Relaxed crystal structures

Mg4In2N (I41/amd), relaxed in r2SCAN:
{"group": "I4_1/amd", "origin": 2, "cell": {"a": 4.393, "c": 26.34}, "sites": [["Mg", "8e", 0, 0.25, 0.1231], ["Mg", "8e", 0, 0.25, 0.7945], ["In", "8e", 0, 0.25, 0.2875], ["N", "4a", 0, 0.75, 0.125]]}

PbInIO6 (P312), relaxed in r2SCAN:
{"group": "P312", "cell": {"a": 5.431, "c": 5.272}, "sites": [["Pb", "1a", 0, 0, 0], ["In", "1d", "1/3", "2/3", 0.5], ["I", "1f", "2/3", "1/3", 0.5], ["O", "6l", 0.3918, 0.0369, 0.7055]]}

In4Sb2S9 (P21/m), relaxed in r2SCAN:
{"group": "P2_1/m", "cell": {"a": 11.486, "b": 3.859, "c": 18.236, "beta": 107.89}, "sites": [["In", "2e", 0.0392, 0.25, 0.1818], ["In", "2e", 0.2727, 0.75, 0.1211], ["In", "2e", 0.3239, 0.75, 0.383], ["In", "2e", 0.5726, 0.25, 0.2974], ["Sb", "2e", -0.0035, 0.75, 0.4123], ["Sb", "2e", 0.3414, 0.25, 0.8967], ["S", "2e", 0.9717, 0.25, 0.32], ["S", "2e", 0.1944, 0.75, 0.2456], ["S", "2e", 0.4353, 0.25, 0.1619], ["S", "2e", 0.8854, 0.75, 0.1439], ["S", "2e", 0.121, 0.25, 0.0682], ["S", "2e", 0.3582, 0.75, 0.9894], ["S", "2e", 0.4673, 0.25, 0.4015], ["S", "2e", 0.2143, 0.75, 0.4768], ["S", "2e", 0.7044, 0.75, 0.3095]]}

ScIn2S4 (C2/m), relaxed in r2SCAN:
{"group": "C2/m", "cell": {"a": 19.238, "b": 3.783, "c": 9.227, "beta": 105.21}, "sites": [["In", "2a", 0, 0, 0], ["In", "2d", 0, 0.5, 0.5], ["In", "4i", 0.7966, 0, 0.1562], ["Sc", "4i", 0.1558, 0, 0.4537], ["S", "4i", 0.2684, 0, 0.3556], ["S", "4i", 0.9222, 0, 0.3516], ["S", "4i", 0.5832, 0, 0.3066], ["S", "4i", 0.3337, 0, 1.0052]]}
